Relaxed point defects in Ba2SeS (R-3m)

Each is one defect in a periodic cell, named by the atoms that it adds and removes. Nearby atoms may have rearranged, and its site needn't be the most stable one. Unless it was free, the lattice is the bulk crystal's, which may come from another functional.

Se in place of one Ba atom (Ba23S12Se13, charge -1, atomic moments summing to 0.6 μB), loosely relaxed in r2SCAN+rVV10:
48
Lattice="-9.1894 2.6527 -7.5086 -2.2973 -9.2846 -7.5086 -11.4867 1.3264 7.5086" pbc="T T T"
S -11.411 -3.857 -11.303
Se -12.322 -5.695 -10.299
Ba -6.969 -6.667 -9.418
Ba -13.806 -2.711 -9.418
Ba -9.132 -2.698 -9.329
Se -18.35 -5.319 -7.513
Se -16.092 -1.367 -7.513
Se -11.464 -1.347 -7.491
Se -9.183 2.649 -7.476
Se -13.817 -5.303 -7.413
Se -9.089 -5.271 -7.419
Ba -9.238 -7.954 -5.632
Ba -4.667 -7.976 -5.6
Ba -11.443 -4.018 -5.595
Ba -13.816 -0.055 -5.586
Ba -20.644 -4.098 -5.514
Ba -16.087 -4.004 -5.527
Ba -6.858 -3.963 -5.534
Ba -9.15 0.05 -5.469
S -6.71 1.212 -3.853
S -6.933 -6.617 -3.762
S -11.596 1.223 -3.823
S -16.037 -6.661 -3.728
S -11.48 -6.649 -3.731
S -18.378 -2.698 -3.71
S -13.763 -2.68 -3.735
S -9.177 -2.661 -3.735
S -4.539 -2.684 -3.717
S -16.064 1.317 -3.727
Ba -13.7 2.678 -1.967
Ba -13.773 -5.318 -1.923
Ba -9.196 -5.318 -1.926
Ba -2.277 -1.353 -1.916
Ba -16.053 -1.335 -1.934
Ba -11.416 -1.311 -1.917
Ba -6.924 -1.276 -1.924
Ba -18.354 2.638 -1.924
Se -16.058 -3.983 0.008
Se -11.492 -4.035 0.05
Se -18.346 0.011 0.015
Se -13.734 -0.009 -0.032
Se -4.598 -0.044 0.009
Se -9.184 -0.13 0.084
Ba -13.764 -2.59 1.896
Ba -16.004 1.295 1.932
Ba -11.418 1.298 1.913
Ba -9.185 -2.7 1.974
S -11.485 -1.373 3.793

Se in place of one Ba atom (Ba23S12Se13, charge -3, atomic moments summing to 0.6 μB), relaxed in r2SCAN+rVV10:
48
Lattice="-9.1894 2.6527 -7.5086 -2.2973 -9.2846 -7.5086 -11.4867 1.3264 7.5086" pbc="T T T"
S -11.413 -3.53 -11.339
Se -11.911 -6.894 -10.72
Ba -6.923 -6.647 -9.366
Ba -13.707 -2.731 -9.432
Ba -9.222 -2.673 -9.367
Se -18.409 -5.292 -7.498
Se -11.48 -1.298 -7.46
Se -13.885 -5.216 -7.358
Se -9.088 -5.246 -7.385
Ba -13.948 -0.093 -5.679
Ba -9.194 -7.945 -5.607
Ba -11.479 -3.99 -5.608
Ba -16.158 -3.993 -5.522
Ba -6.844 -3.952 -5.517
Ba -4.475 -8.017 -5.393
Ba -9.181 0.127 -5.401
Ba -20.887 -4.099 -5.293
S -11.939 1.072 -3.924
S -6.461 1.171 -3.831
S -16.019 -6.64 -3.715
S -11.469 -6.621 -3.747
S -6.88 -6.616 -3.732
S -18.406 -2.667 -3.657
S -13.801 -2.677 -3.728
S -9.17 -2.649 -3.733
S -4.57 -2.637 -3.708
S -16.113 1.323 -3.727
Ba -11.385 -1.238 -1.953
Ba -13.666 2.698 -1.951
Ba -13.771 -5.29 -1.913
Ba -9.217 -5.32 -1.928
Ba -16.054 -1.311 -1.921
Ba -2.297 -1.323 -1.916
Ba -6.924 -1.213 -1.925
Ba -18.36 2.657 -1.913
Se -6.978 -4.026 -0.063
Se -13.687 0.056 -0.082
Se -16.045 -3.968 0.031
Se -11.49 -4.007 0.01
Se -18.352 0.026 0.03
Se -4.566 -0.006 0.049
Se -9.162 -0.13 0.155
Ba -13.746 -2.523 1.881
Ba -15.951 1.295 1.88
Ba -11.41 1.371 1.892
Ba -9.24 -2.711 1.988
S -11.466 -1.268 3.795
Se -11.484 1.328 7.465

Ba in place of one S atom (Ba25S11Se12, charge +2, atomic moments summing to 0.6 μB), loosely relaxed in r2SCAN+rVV10:
48
Lattice="-9.1894 2.6527 -7.5086 -2.2973 -9.2846 -7.5086 -11.4867 1.3264 7.5086" pbc="T T T"
S -11.481 -3.998 -11.241
Ba -11.486 -6.629 -9.559
Ba -6.926 -6.62 -9.438
Ba -9.197 -2.687 -9.438
Ba -13.761 -2.632 -9.427
Se -11.474 -1.173 -7.581
Se -18.366 -5.303 -7.522
Se -4.641 -5.34 -7.499
Se -16.064 -1.313 -7.484
Se -6.945 -1.348 -7.501
Se -13.729 -5.347 -7.391
Se -9.23 -5.329 -7.34
Ba -11.475 -6.622 -5.655
Ba -4.505 -7.965 -5.581
Ba -20.647 -3.961 -5.605
Ba -9.151 0.085 -5.581
Ba -8.691 -8.251 -5.532
Ba -16.082 -3.974 -5.532
Ba -6.878 -3.969 -5.517
Ba -11.485 -3.4 -5.543
Ba -13.779 0.002 -5.541
S -16.161 -6.599 -3.738
S -6.84 -6.644 -3.69
S -18.42 -2.674 -3.746
S -13.811 -2.575 -3.705
S -9.173 -2.598 -3.694
S -4.589 -2.648 -3.743
S -16.024 1.26 -3.699
S -11.487 1.328 -3.747
S -6.904 1.343 -3.733
Ba -2.256 -1.3 -1.981
Ba -9.127 -5.265 -1.864
Ba -13.828 -5.24 -1.927
Ba -16.168 -1.377 -1.943
Ba -11.498 -1.296 -1.874
Ba -6.866 -1.314 -1.92
Ba -18.35 2.586 -1.934
Ba -13.762 2.627 -1.87
Se -13.732 -7.926 -0.056
Se -4.46 -0.062 -0.071
Se -11.477 -3.964 -0.009
Se -13.941 -0.093 -0.038
Se -9.198 0.073 0.109
Ba -13.837 -2.742 1.943
Ba -16.184 1.326 1.942
Ba -9.186 -2.647 1.979
Ba -11.994 1.029 1.987
S -11.507 -1.414 3.773

Ba in place of one S atom (Ba25S11Se12, charge +4), loosely relaxed in r2SCAN+rVV10:
48
Lattice="-9.1894 2.6527 -7.5086 -2.2973 -9.2846 -7.5086 -11.4867 1.3264 7.5086" pbc="T T T"
S -11.551 -3.989 -11.221
Ba -6.942 -6.642 -9.468
Ba -9.229 -2.687 -9.467
Ba -13.819 -2.615 -9.516
Ba -11.533 -6.656 -9.41
Se -11.497 -1.111 -7.679
Se -18.456 -5.306 -7.534
Se -13.843 -5.311 -7.485
Se -4.678 -5.33 -7.472
Se -6.958 -1.382 -7.47
Se -15.83 -1.175 -7.285
Se -9.367 -5.412 -7.23
Ba -11.811 -3.477 -5.947
Ba -4.583 -7.989 -5.557
Ba -6.85 -3.957 -5.593
Ba -9.219 0.044 -5.567
Ba -20.742 -4.013 -5.523
Ba -16.105 -3.998 -5.485
Ba -13.671 0.062 -5.439
Ba -10.123 -5.861 -4.232
S -16.045 -6.596 -3.792
S -4.634 -2.67 -3.788
S -7.271 -6.627 -3.741
S -9.377 -3 -3.737
S -18.438 -2.681 -3.735
S -13.781 -2.71 -3.719
S -11.466 1.341 -3.697
S -6.935 1.274 -3.716
S -16.134 1.362 -3.712
Ba -2.218 -1.285 -2.108
Ba -6.88 -1.375 -2.007
Ba -16.137 -1.36 -1.948
Ba -11.529 -1.377 -1.915
Ba -13.845 2.647 -1.913
Ba -13.979 -5.238 -1.796
Ba -18.427 2.457 -1.795
Ba -8.849 -5.105 -1.255
Se -4.407 -0.118 -0.179
Se -13.786 -7.951 -0.031
Se -11.528 -4.043 -0.024
Se -13.873 -0.05 -0.036
Se -9.231 -0.049 0.014
Ba -6.626 0.784 1.552
Ba -11.685 1.212 1.766
Ba -13.81 -2.683 1.95
Ba -16.117 1.325 1.947
Ba -9.223 -2.66 2.02
S -11.438 -1.313 3.717

Ba in place of one S atom (Ba25S11Se12, charge -2), relaxed in r2SCAN+rVV10:
48
Lattice="-9.1894 2.6527 -7.5086 -2.2973 -9.2846 -7.5086 -11.4867 1.3264 7.5086" pbc="T T T"
S -11.484 -3.983 -11.286
Ba -6.895 -6.629 -9.475
Ba -13.78 -2.652 -9.464
Ba -9.189 -2.654 -9.474
Ba -11.491 -6.634 -9.438
Se -13.803 -5.3 -7.56
Se -9.17 -5.293 -7.574
Se -18.361 -5.309 -7.501
Se -11.481 -1.324 -7.526
Se -9.209 2.643 -7.486
Ba -9.171 -7.958 -5.605
Ba -4.595 -7.959 -5.586
Ba -20.67 -3.975 -5.622
Ba -16.046 -4.002 -5.58
Ba -11.478 -3.966 -5.603
Ba -6.93 -4.001 -5.578
Ba -13.786 -0.001 -5.585
Ba -9.192 0.003 -5.586
S -16.131 -6.638 -3.775
Ba -11.488 -6.628 -3.775
S -6.843 -6.623 -3.775
S -4.597 -2.652 -3.777
S -18.37 -2.645 -3.787
S -13.81 -2.606 -3.776
S -9.157 -2.61 -3.776
S -16.056 1.282 -3.777
S -11.495 1.323 -3.764
S -6.897 1.331 -3.778
Ba -11.485 -1.368 -1.972
Ba -16.079 -1.322 -1.966
Ba -6.891 -1.321 -1.955
Ba -2.26 -1.304 -1.976
Ba -18.386 2.642 -1.951
Ba -13.821 2.677 -1.973
Ba -13.801 -5.304 -1.948
Ba -9.153 -5.284 -1.932
Se -16.086 -3.981 -0.026
Se -11.482 -3.961 0.007
Se -6.889 -3.976 -0.019
Se -18.385 0 -0.024
Se -13.788 -0.002 -0.025
Se -9.195 -0.015 -0.05
Se -4.589 0.004 -0.018
Ba -13.785 -2.654 1.914
Ba -9.192 -2.608 1.928
Ba -16.084 1.329 1.912
Ba -11.525 1.306 1.889
S -11.517 -1.367 3.734

Ba in place of one S atom (Ba25S11Se12, charge -4), relaxed in r2SCAN+rVV10:
48
Lattice="-9.1894 2.6527 -7.5086 -2.2973 -9.2846 -7.5086 -11.4867 1.3264 7.5086" pbc="T T T"
S -11.49 -3.982 -11.267
Ba -6.893 -6.626 -9.461
Ba -9.185 -2.647 -9.461
Ba -11.494 -6.636 -9.431
Ba -13.776 -2.653 -9.446
Se -9.179 -5.294 -7.557
Se -18.358 -5.318 -7.47
Se -13.803 -5.291 -7.548
Se -4.599 -5.31 -7.506
Se -16.085 -1.328 -7.505
Se -11.485 -1.326 -7.513
Se -6.894 -1.325 -7.507
Se -9.201 2.644 -7.464
Ba -9.172 -7.967 -5.586
Ba -4.594 -7.961 -5.56
Ba -20.669 -3.973 -5.589
Ba -11.485 -3.951 -5.584
Ba -6.928 -3.994 -5.561
Ba -13.78 0.002 -5.559
Ba -9.194 -0.003 -5.56
Ba -16.051 -3.997 -5.548
S -16.123 -6.64 -3.754
Ba -11.486 -6.629 -3.753
S -6.851 -6.621 -3.756
S -4.595 -2.652 -3.755
S -18.363 -2.648 -3.762
S -13.81 -2.601 -3.758
S -9.163 -2.62 -3.756
S -16.055 1.278 -3.752
S -11.502 1.324 -3.75
S -6.89 1.331 -3.753
Ba -11.488 -1.357 -1.965
Ba -16.086 -1.325 -1.952
Ba -13.814 2.673 -1.962
Ba -13.803 -5.293 -1.924
Ba -9.167 -5.287 -1.896
Ba -6.893 -1.321 -1.944
Ba -2.263 -1.309 -1.95
Ba -18.381 2.627 -1.926
Se -11.486 -3.948 0.044
Se -13.78 0.004 -0.005
Se -9.191 -0.029 -0.046
Se -4.592 0.007 -0.005
Ba -13.784 -2.656 1.941
Ba -16.089 1.328 1.935
Ba -11.508 1.311 1.896
Ba -9.188 -2.62 1.963
S -11.513 -1.357 3.753

Ba in place of one S atom (Ba25S11Se12, charge +3, atomic moments summing to 0.2 μB), loosely relaxed in r2SCAN+rVV10:
48
Lattice="-9.1894 2.6527 -7.5086 -2.2973 -9.2846 -7.5086 -11.4867 1.3264 7.5086" pbc="T T T"
S -11.479 -3.999 -11.236
Ba -11.497 -6.637 -9.593
Ba -6.923 -6.624 -9.446
Ba -9.2 -2.681 -9.445
Ba -13.749 -2.617 -9.425
Se -11.46 -1.161 -7.588
Se -18.363 -5.309 -7.524
Se -4.655 -5.34 -7.493
Se -6.954 -1.36 -7.492
Se -16.053 -1.308 -7.483
Se -13.73 -5.331 -7.352
Se -9.257 -5.343 -7.333
Ba -11.509 -6.642 -5.753
Ba -4.496 -7.969 -5.577
Ba -20.644 -3.96 -5.606
Ba -9.151 0.093 -5.576
Ba -8.61 -8.241 -5.531
Ba -16.115 -3.959 -5.536
Ba -6.868 -3.964 -5.5
Ba -11.441 -3.335 -5.532
Ba -13.787 -0.001 -5.541
S -16.126 -6.588 -3.753
S -6.819 -6.638 -3.674
S -18.428 -2.678 -3.741
S -13.788 -2.63 -3.717
S -9.16 -2.586 -3.675
S -4.577 -2.641 -3.741
S -16.064 1.312 -3.717
S -11.503 1.319 -3.742
S -6.907 1.344 -3.727
Ba -16.187 -1.386 -1.956
Ba -2.242 -1.293 -1.986
Ba -9.113 -5.26 -1.852
Ba -13.851 -5.245 -1.881
Ba -11.498 -1.3 -1.87
Ba -6.845 -1.313 -1.917
Ba -18.36 2.566 -1.881
Ba -13.768 2.632 -1.87
Se -13.979 -0.111 -0.075
Se -4.44 -0.057 -0.079
Se -13.728 -7.926 -0.046
Se -11.483 -3.962 -0.015
Se -9.185 0.062 0.157
Ba -13.847 -2.755 1.947
Ba -12.071 0.991 1.939
Ba -16.202 1.325 1.947
Ba -9.19 -2.689 1.972
S -11.471 -1.383 3.756

Ba in place of one S atom (Ba25S11Se12, charge +1, atomic moments summing to 0.9 μB), relaxed in r2SCAN+rVV10:
48
Lattice="-9.1894 2.6527 -7.5086 -2.2973 -9.2846 -7.5086 -11.4867 1.3264 7.5086" pbc="T T T"
S -11.469 -4.006 -11.249
Ba -11.493 -6.634 -9.519
Ba -6.933 -6.617 -9.434
Ba -9.197 -2.691 -9.434
Ba -13.751 -2.637 -9.414
Se -11.46 -1.181 -7.562
Se -18.371 -5.303 -7.54
Se -4.652 -5.332 -7.492
Se -6.944 -1.361 -7.493
Se -16.062 -1.314 -7.486
Se -13.73 -5.318 -7.403
Se -9.247 -5.334 -7.406
Ba -4.512 -7.969 -5.576
Ba -11.492 -6.636 -5.59
Ba -20.641 -3.958 -5.609
Ba -9.158 0.078 -5.577
Ba -8.716 -8.204 -5.523
Ba -16.074 -3.984 -5.543
Ba -6.927 -3.997 -5.512
Ba -11.463 -3.445 -5.528
Ba -13.78 0.003 -5.545
S -18.405 -2.665 -3.756
S -6.768 -6.657 -3.681
S -16.194 -6.616 -3.74
S -4.6 -2.654 -3.749
S -13.807 -2.577 -3.702
S -9.151 -2.533 -3.682
S -16.027 1.27 -3.7
S -11.492 1.324 -3.744
S -6.908 1.356 -3.74
Ba -2.271 -1.31 -1.979
Ba -9.11 -5.259 -1.911
Ba -13.858 -5.249 -1.931
Ba -16.16 -1.371 -1.939
Ba -11.487 -1.287 -1.872
Ba -6.864 -1.304 -1.906
Ba -18.368 2.564 -1.931
Ba -13.75 2.634 -1.871
Se -13.732 -7.927 -0.057
Se -4.459 -0.046 -0.054
Se -11.481 -3.973 -0.031
Se -13.936 -0.087 -0.035
Se -9.176 0.054 0.104
Ba -13.837 -2.738 1.941
Ba -16.183 1.325 1.941
Ba -9.191 -2.641 1.966
Ba -11.957 1.056 1.97
S -11.532 -1.428 3.768

Ba in place of one S atom (Ba25S11Se12, charge -1, atomic moments summing to 0.4 μB), relaxed in r2SCAN+rVV10:
48
Lattice="-9.1894 2.6527 -7.5086 -2.2973 -9.2846 -7.5086 -11.4867 1.3264 7.5086" pbc="T T T"
S -11.479 -3.987 -11.283
Ba -11.5 -6.637 -9.45
Ba -6.906 -6.625 -9.481
Ba -13.779 -2.652 -9.472
Ba -9.191 -2.667 -9.483
Se -18.376 -5.307 -7.516
Se -13.786 -5.301 -7.543
Se -9.206 -5.314 -7.53
Se -4.618 -5.305 -7.531
Se -11.475 -1.31 -7.528
Ba -9.106 -8 -5.634
Ba -4.577 -7.96 -5.579
Ba -20.667 -3.973 -5.612
Ba -16.06 -3.996 -5.594
Ba -6.928 -3.999 -5.564
Ba -11.484 -3.889 -5.632
Ba -13.79 -0.004 -5.586
Ba -9.184 0.019 -5.578
S -16.139 -6.626 -3.776
Ba -11.487 -6.629 -3.775
S -6.836 -6.637 -3.779
S -4.594 -2.651 -3.774
S -18.368 -2.646 -3.777
S -13.793 -2.636 -3.774
S -9.166 -2.599 -3.779
S -16.072 1.312 -3.775
S -11.5 1.321 -3.778
S -6.897 1.338 -3.774
Ba -11.478 -1.351 -1.957
Ba -16.079 -1.322 -1.967
Ba -6.89 -1.32 -1.962
Ba -2.258 -1.303 -1.987
Ba -13.803 2.674 -1.957
Ba -13.872 -5.262 -1.916
Ba -9.128 -5.271 -1.938
Ba -18.384 2.565 -1.921
Se -13.768 -7.948 -0.022
Se -11.489 -3.977 -0.011
Se -6.882 -3.973 -0.023
Se -18.391 -0.014 -0.024
Se -13.793 -0.004 -0.02
Se -9.188 0 -0.032
Se -4.572 0.002 -0.02
Ba -13.79 -2.659 1.918
Ba -9.195 -2.625 1.913
Ba -16.09 1.326 1.919
Ba -11.546 1.295 1.895
S -11.512 -1.379 3.732

Ba in place of one S atom (Ba25S11Se12, charge -3, atomic moments summing to 0.4 μB), relaxed in r2SCAN+rVV10:
48
Lattice="-9.1894 2.6527 -7.5086 -2.2973 -9.2846 -7.5086 -11.4867 1.3264 7.5086" pbc="T T T"
S -11.483 -3.986 -11.264
Ba -6.899 -6.626 -9.465
Ba -9.189 -2.661 -9.466
Ba -13.764 -2.645 -9.451
Ba -11.494 -6.635 -9.415
Se -13.815 -5.288 -7.559
Se -9.173 -5.294 -7.572
Se -18.348 -5.32 -7.46
Se -4.636 -5.304 -7.487
Se -6.912 -1.359 -7.488
Se -16.028 -1.293 -7.473
Se -11.467 -1.291 -7.531
Se -9.207 2.643 -7.448
Ba -9.109 -7.994 -5.638
Ba -4.588 -7.961 -5.555
Ba -20.669 -3.975 -5.605
Ba -16.039 -4.003 -5.553
Ba -11.478 -3.893 -5.636
Ba -13.758 0.017 -5.551
Ba -9.189 0.011 -5.554
Ba -6.954 -4.015 -5.536
S -16.135 -6.63 -3.769
Ba -11.487 -6.629 -3.755
S -4.595 -2.652 -3.755
S -18.376 -2.649 -3.781
S -13.815 -2.597 -3.756
S -16.05 1.273 -3.754
S -6.896 1.334 -3.755
S -6.839 -6.631 -3.742
S -9.162 -2.602 -3.743
S -11.49 1.325 -3.73
Ba -11.486 -1.375 -1.958
Ba -16.109 -1.341 -1.959
Ba -2.236 -1.289 -1.974
Ba -13.827 2.68 -1.957
Ba -13.865 -5.267 -1.872
Ba -6.876 -1.311 -1.943
Ba -18.388 2.57 -1.875
Ba -9.077 -5.24 -1.832
Se -9.191 -0.032 -0.05
Se -11.485 -3.944 0.048
Se -13.837 -0.031 -0.038
Se -4.554 0 -0.023
Ba -11.599 1.264 1.829
Ba -13.801 -2.666 1.941
Ba -16.102 1.321 1.94
Ba -9.19 -2.601 1.955
S -11.515 -1.375 3.741

Ba in place of one Se atom (Ba25S12Se11, charge +2, atomic moments summing to 0.6 μB), relaxed in r2SCAN+rVV10:
48
Lattice="-9.1894 2.6527 -7.5086 -2.2973 -9.2846 -7.5086 -11.4867 1.3264 7.5086" pbc="T T T"
S -11.465 -3.962 -11.166
Ba -6.939 -6.621 -9.504
Ba -11.456 -6.66 -9.402
Ba -9.121 -2.673 -9.445
Ba -13.785 -2.694 -9.332
Ba -3.747 -8.525 -8.077
Se -9.151 -5.353 -7.535
Se -18.418 -5.319 -7.452
Se -13.764 -5.344 -7.452
Se -16.029 -1.328 -7.471
Se -11.405 -1.239 -7.522
Ba -11.395 -3.95 -5.653
Ba -9.141 -7.989 -5.565
Ba -16.071 -3.992 -5.564
Ba -6.933 -4.03 -5.615
Ba -13.735 0.056 -5.58
Ba -20.644 -3.971 -5.495
Ba -9.133 -0.041 -5.508
Ba -4.756 -7.819 -5.057
S -4.704 -2.823 -3.891
S -13.717 -2.523 -3.86
S -11.371 -6.617 -3.803
S -9.162 -2.649 -3.753
S -18.334 -2.678 -3.745
S -16.046 1.319 -3.732
S -11.461 1.344 -3.729
S -6.866 1.297 -3.75
S -15.963 -6.707 -3.571
S -6.966 -6.602 -3.607
Ba -2.464 -1.78 -2.354
Ba -13.458 -4.96 -2.27
Ba -18.336 2.629 -1.989
Ba -9.155 -5.294 -1.883
Ba -6.872 -1.36 -1.937
Ba -16.049 -1.328 -1.93
Ba -11.414 -1.265 -1.909
Ba -13.817 2.6 -1.82
Se -15.965 -4.166 -0.052
Se -11.459 -4.021 -0.006
Se -18.347 0 0.01
Se -9.115 -0.022 0.022
Se -4.41 -0.024 -0.036
Se -13.757 -0.053 0.063
Ba -13.742 -2.769 1.871
Ba -9.134 -2.679 1.944
Ba -16.074 1.303 1.937
Ba -11.419 1.278 1.987
S -11.438 -1.432 3.693

Ba in place of one Se atom (Ba25S12Se11, charge +4), loosely relaxed in r2SCAN+rVV10:
48
Lattice="-9.1894 2.6527 -7.5086 -2.2973 -9.2846 -7.5086 -11.4867 1.3264 7.5086" pbc="T T T"
S -11.469 -4.023 -11.268
Ba -6.926 -6.626 -9.504
Ba -11.454 -6.667 -9.412
Ba -9.14 -2.658 -9.441
Ba -13.803 -2.683 -9.331
Ba -3.539 -8.542 -8.077
Se -9.156 -5.356 -7.555
Se -13.776 -5.338 -7.471
Se -16.042 -1.309 -7.476
Se -11.382 -1.221 -7.538
Se -18.451 -5.344 -7.428
Ba -11.411 -3.963 -5.684
Ba -9.172 -7.965 -5.578
Ba -6.963 -4.054 -5.628
Ba -16.053 -3.952 -5.603
Ba -13.718 0.108 -5.632
Ba -20.51 -3.921 -5.389
Ba -9.155 -0.176 -5.421
Ba -4.857 -7.796 -5
S -4.774 -2.847 -3.907
S -13.719 -2.418 -3.926
S -16.024 1.311 -3.763
S -6.884 1.296 -3.786
S -11.424 1.353 -3.771
S -11.448 -6.658 -3.744
S -18.293 -2.657 -3.727
S -9.187 -2.694 -3.72
S -7.043 -6.594 -3.577
S -15.847 -6.749 -3.429
Ba -13.48 -4.81 -2.37
Ba -2.574 -1.805 -2.386
Ba -18.203 2.562 -2.067
Ba -6.878 -1.363 -1.922
Ba -16.035 -1.323 -1.929
Ba -11.441 -1.251 -1.891
Ba -9.214 -5.306 -1.84
Ba -13.812 2.589 -1.806
Se -15.919 -4.275 -0.05
Se -4.231 0.042 -0.06
Se -11.542 -4.089 0.029
Se -18.376 0.029 0.005
Se -9.118 -0.03 0.015
Se -13.775 -0.059 0.076
Ba -13.765 -2.761 1.887
Ba -9.154 -2.665 1.924
Ba -16.1 1.279 1.933
Ba -11.428 1.281 1.953
S -11.437 -1.341 3.789

Ba in place of one Se atom (Ba25S12Se11, charge -2), relaxed in r2SCAN+rVV10:
48
Lattice="-9.1894 2.6527 -7.5086 -2.2973 -9.2846 -7.5086 -11.4867 1.3264 7.5086" pbc="T T T"
S -11.482 -3.949 -11.25
Ba -6.867 -6.652 -9.459
Ba -11.485 -6.63 -9.512
Ba -13.774 -2.651 -9.468
Ba -9.195 -2.621 -9.459
Se -18.362 -5.295 -7.531
Se -13.782 -5.312 -7.532
Se -9.179 -5.299 -7.535
Se -11.504 -1.338 -7.522
Ba -9.187 -7.959 -5.596
Ba -4.577 -7.975 -5.588
Ba -20.674 -3.978 -5.574
Ba -16.083 -3.985 -5.589
Ba -11.487 -3.978 -5.596
Ba -6.877 -3.969 -5.593
Ba -13.766 0.011 -5.595
Ba -9.195 0.032 -5.592
S -16.113 -6.621 -3.812
S -11.446 -6.608 -3.831
S -6.87 -6.639 -3.788
S -18.399 -2.663 -3.782
S -13.788 -2.674 -3.759
S -9.186 -2.628 -3.789
S -4.578 -2.643 -3.767
S -16.101 1.334 -3.76
S -11.528 1.303 -3.718
S -6.862 1.316 -3.738
Ba -13.778 -5.335 -1.96
Ba -9.211 -5.318 -1.957
Ba -16.095 -1.333 -1.954
Ba -11.491 -1.329 -1.953
Ba -6.886 -1.316 -1.96
Ba -2.305 -1.329 -1.974
Ba -18.396 2.671 -1.963
Ba -13.791 2.653 -1.953
Se -16.094 -3.961 -0.022
Se -11.469 -3.968 -0.023
Se -6.894 -3.98 -0.023
Se -18.37 -0.019 -0.022
Se -13.793 -0.005 -0.01
Se -9.194 0.006 -0.023
Se -4.611 -0.009 -0.014
Ba -13.784 -2.685 1.91
Ba -9.196 -2.65 1.919
Ba -16.111 1.343 1.91
Ba -11.485 1.328 1.964
S -11.494 -1.357 3.699
Ba -11.486 1.329 7.488

Ba in place of one Se atom (Ba25S12Se11, charge -4), relaxed in r2SCAN+rVV10:
48
Lattice="-9.1894 2.6527 -7.5086 -2.2973 -9.2846 -7.5086 -11.4867 1.3264 7.5086" pbc="T T T"
S -11.47 -3.929 -11.179
Ba -11.484 -6.636 -9.469
Ba -13.765 -2.651 -9.455
Ba -6.85 -6.67 -9.427
Ba -9.197 -2.605 -9.427
Se -18.408 -5.298 -7.532
Se -13.785 -5.3 -7.515
Se -9.168 -5.297 -7.524
Se -11.478 -1.299 -7.5
Ba -9.173 -7.97 -5.582
Ba -16.092 -3.994 -5.573
Ba -11.483 -3.966 -5.581
Ba -6.886 -3.98 -5.583
Ba -13.746 0.017 -5.579
Ba -4.57 -7.978 -5.501
Ba -20.666 -3.979 -5.492
Ba -9.191 0.029 -5.505
S -16.131 -6.619 -3.851
S -11.429 -6.602 -3.85
S -6.878 -6.618 -3.752
S -18.393 -2.665 -3.753
S -13.8 -2.659 -3.768
S -9.167 -2.652 -3.752
S -4.574 -2.646 -3.768
S -16.089 1.308 -3.769
S -11.54 1.292 -3.671
S -6.836 1.308 -3.67
Ba -13.777 -5.34 -2.016
Ba -2.301 -1.332 -2.029
Ba -18.396 2.668 -2.019
Ba -9.221 -5.328 -1.942
Ba -16.081 -1.33 -1.938
Ba -11.483 -1.344 -1.94
Ba -6.876 -1.317 -1.947
Ba -13.796 2.659 -1.939
Se -16.081 -3.974 -0.007
Se -11.49 -4.011 -0.021
Se -6.888 -3.983 -0.006
Se -18.373 -0.009 -0.006
Se -13.799 -0.015 0.003
Se -9.182 -0.011 -0.006
Se -4.559 -0.012 0.011
Ba -13.771 -2.706 1.908
Ba -9.202 -2.661 1.934
Ba -11.484 1.325 1.948
Ba -16.116 1.36 1.905
S -11.495 -1.382 3.658
Ba -11.484 1.323 7.502

Ba in place of one Se atom (Ba25S12Se11, charge +3, atomic moments summing to 0.2 μB), loosely relaxed in r2SCAN+rVV10:
48
Lattice="-9.1894 2.6527 -7.5086 -2.2973 -9.2846 -7.5086 -11.4867 1.3264 7.5086" pbc="T T T"
S -11.456 -3.983 -11.212
Ba -6.956 -6.604 -9.517
Ba -11.444 -6.671 -9.399
Ba -9.116 -2.677 -9.439
Ba -13.807 -2.699 -9.319
Ba -3.74 -8.466 -8.137
Se -9.153 -5.359 -7.535
Se -13.764 -5.345 -7.468
Se -16.034 -1.315 -7.47
Se -11.411 -1.272 -7.524
Se -18.388 -5.33 -7.435
Ba -11.4 -3.964 -5.666
Ba -9.16 -7.986 -5.565
Ba -16.051 -3.969 -5.584
Ba -6.953 -4.039 -5.618
Ba -13.735 0.08 -5.598
Ba -20.624 -3.989 -5.508
Ba -9.13 -0.052 -5.522
Ba -4.772 -7.827 -5
S -4.738 -2.84 -3.886
S -13.71 -2.469 -3.884
S -11.418 -6.65 -3.765
S -18.331 -2.679 -3.764
S -9.177 -2.66 -3.752
S -6.864 1.29 -3.754
S -16.046 1.328 -3.723
S -11.444 1.339 -3.736
S -7.001 -6.611 -3.602
S -15.892 -6.738 -3.538
Ba -13.435 -4.872 -2.309
Ba -2.512 -1.833 -2.347
Ba -18.295 2.611 -1.952
Ba -9.173 -5.294 -1.86
Ba -6.885 -1.365 -1.935
Ba -16.05 -1.323 -1.939
Ba -11.409 -1.255 -1.904
Ba -13.811 2.589 -1.807
Se -15.955 -4.187 -0.036
Se -11.479 -4.019 0.017
Se -18.343 -0.019 0.006
Se -9.107 -0.03 0.018
Se -4.362 0.013 -0.042
Se -13.763 -0.065 0.063
Ba -13.746 -2.758 1.877
Ba -9.132 -2.666 1.943
Ba -16.092 1.28 1.929
Ba -11.409 1.277 1.938
S -11.434 -1.365 3.757
